Relaxed surfaces of LiN3Ga3H (P3m1)

Miller indices refer to the conventional cell with roughly a = 3.2 Å, c = 10.1 Å. A slab's termination, or an adsorbate's site, needn't be the most stable one. Unless it was free, the lattice is the bulk crystal's, which may come from another functional.

A (0001) slab (12 Ga, 4 H, 4 Li and 12 N atoms), relaxed in r2SCAN with the first 18 atoms held:
32
Lattice="3.1561 0 0 0 5.4665 0 0 0 34.2635" pbc="T T F"
Ga 0 1.822 11.588
Ga 1.578 4.555 11.588
N 0 1.822 13.555
N 1.578 4.555 13.555
Ga 1.578 0.911 14.195
Ga 0 3.644 14.195
H 1.578 0.911 15.824
H 0 3.644 15.824
Li 0 0 17.132
Li 1.578 2.733 17.132
N 0 1.822 18.376
N 1.578 4.555 18.376
Ga 1.578 0.911 19.095
Ga 0 3.644 19.095
N 1.578 0.911 21.061
N 0 3.644 21.061
Ga 0 1.822 21.69
Ga 1.578 4.555 21.69
Li 0 0.078 7.257
N 1.578 4.61 8.288
N 0 1.769 8.381
Ga 0 3.606 8.903
Ga 1.578 0.946 9.065
N 0 3.645 10.947
N 1.578 0.91 11.023
N 0 1.816 23.66
N 1.578 4.563 23.706
Ga 1.578 0.924 24.322
Ga 0 3.633 24.269
H 1.578 1.012 25.949
H 0 3.53 25.97
Li 1.578 2.732 26.644

A (11-20) slab (21 Ga, 7 H, 7 Li and 21 N atoms), relaxed in r2SCAN:
56
Lattice="5.4665 0 0 0 10.1017 0 0 0 23.5282" pbc="T T F"
H 4.216 8.278 6.18
N 3.614 3.871 6.98
N 1.83 6.529 7.012
Ga 3.558 7.159 7.035
Li 0.325 10.066 7.086
N 1.83 1.076 7.18
Ga 1.971 4.686 7.212
Ga 3.381 2.032 7.256
Ga 4.525 4.547 8.527
Ga 0.892 7.17 8.549
N 4.539 1.237 8.606
Ga 0.88 1.964 8.573
N 0.872 3.942 8.577
N 4.531 6.536 8.556
H 0.882 8.793 8.627
Li 2.659 0.043 8.741
H 3.611 8.794 10.141
Li 5.446 0.034 10.194
N 1.79 1.287 10.216
Ga 3.612 1.995 10.203
N 3.622 3.963 10.171
Ga 1.788 4.577 10.189
N 1.779 6.54 10.178
Ga 3.606 7.161 10.168
Li 2.669 0.054 11.764
N 4.529 1.269 11.764
Ga 0.881 1.999 11.764
N 0.872 3.961 11.764
Ga 4.517 4.586 11.764
N 4.518 6.555 11.764
Ga 0.882 7.186 11.764
H 0.884 8.815 11.764
Li 5.446 0.034 13.334
N 1.79 1.287 13.313
Ga 3.612 1.995 13.325
Ga 1.788 4.577 13.339
N 3.622 3.963 13.357
N 1.779 6.54 13.35
Ga 3.606 7.161 13.36
H 3.611 8.794 13.387
Li 2.659 0.043 14.787
N 4.539 1.237 14.922
H 0.882 8.793 14.901
Ga 0.88 1.964 14.955
N 0.872 3.942 14.951
Ga 4.525 4.547 15.001
N 4.531 6.536 14.972
Ga 0.892 7.17 14.979
N 1.83 1.076 16.349
Ga 3.381 2.032 16.273
Ga 1.971 4.686 16.317
Li 0.325 10.066 16.443
N 3.614 3.871 16.548
N 1.83 6.529 16.516
Ga 3.558 7.159 16.494
H 4.216 8.278 17.348

A (0001) slab (6 Ga, 2 H, 2 Li and 6 N atoms), relaxed in r2SCAN with the first 9 atoms held:
16
Lattice="3.1561 0 0 -1.578 2.7332 0 0 0 32.9559" pbc="T T F"
Ga 0 1.822 11.588
N 0 1.822 13.555
Ga 1.578 0.911 14.195
H 1.578 0.911 15.824
Li 0 0 17.132
N 0 1.822 18.376
Ga 1.578 0.911 19.095
N 1.578 0.911 21.061
Ga 0 1.822 21.69
Li 0 0 7.077
N 0 1.822 8.218
Ga 1.578 0.911 8.986
N 1.578 0.911 10.926
N 0 1.822 23.612
Ga 1.578 0.911 24.394
H 1.578 0.911 25.933

A (10-10) slab (12 Ga, 4 H, 4 Li and 12 N atoms), relaxed in r2SCAN with the first 11 atoms held:
32
Lattice="3.1561 0 0 0 10.1017 0 0 0 24.0819" pbc="T T F"
N 0 1.233 10.674
Ga 0 4.547 10.674
N 0 6.514 10.674
Ga 1.578 1.953 11.585
N 1.578 3.918 11.585
Ga 1.578 7.154 11.585
H 1.578 8.783 11.585
Li 0 10.091 12.496
N 1.578 1.233 13.408
Ga 1.578 4.547 13.408
N 1.578 6.514 13.408
Li 0 0.119 7.223
N 1.578 1.085 8.004
N 1.578 6.51 7.95
Ga 1.578 4.713 8.186
Ga 0 7.183 8.737
Ga 0 1.873 8.753
N 0 3.866 8.807
H 0 8.789 8.876
Li 1.578 10.085 9.728
Ga 0 1.964 14.235
N 0 3.897 14.283
Ga 0 7.109 14.372
H 0 8.755 14.478
Li 1.578 10.063 15.155
Ga 0 4.451 16.103
N 0 1.304 16.166
N 0 6.433 16.225
Ga 1.578 2.143 16.817
N 1.578 4.006 17.068
Ga 1.578 6.377 17.312
H 1.578 6.793 18.789

A (10-11) slab (12 Ga, 4 H, 4 Li and 12 N atoms), relaxed in r2SCAN with the first 16 atoms held:
32
Lattice="3.1561 0 0 1.578 10.465 0 0 0 26.0309" pbc="T T F"
Ga 3.156 6.43 10.66
N 3.156 0.239 10.873
H 3.156 8.003 11.086
Ga 3.156 3.437 11.738
Ga 1.578 0.695 11.94
N 3.156 5.336 12.252
Li 1.578 9.027 12.307
N 1.578 2.593 12.454
Ga 1.578 5.716 13.299
N 3.156 9.99 13.511
H 1.578 7.289 13.724
Ga 1.578 2.723 14.377
Ga 1.578 10.446 14.579
N 1.578 4.622 14.89
Li 3.156 8.313 14.945
N 3.156 1.879 15.092
Li 3.156 0.283 7.163
N 1.578 0.717 8.241
Ga 3.156 1.317 9.217
Ga 1.578 4.241 9.389
N 3.156 3.24 9.727
N 1.578 6.029 9.677
Li 3.156 9.744 9.78
Ga 3.156 5.055 15.956
N 1.578 9.37 16.23
H 3.156 6.597 16.316
Ga 3.156 1.993 17.01
Ga 3.156 10.031 17.069
N 3.156 3.904 17.569
N 1.578 1.286 17.792
Ga 1.578 3.713 18.613
H 1.578 3.751 20.146
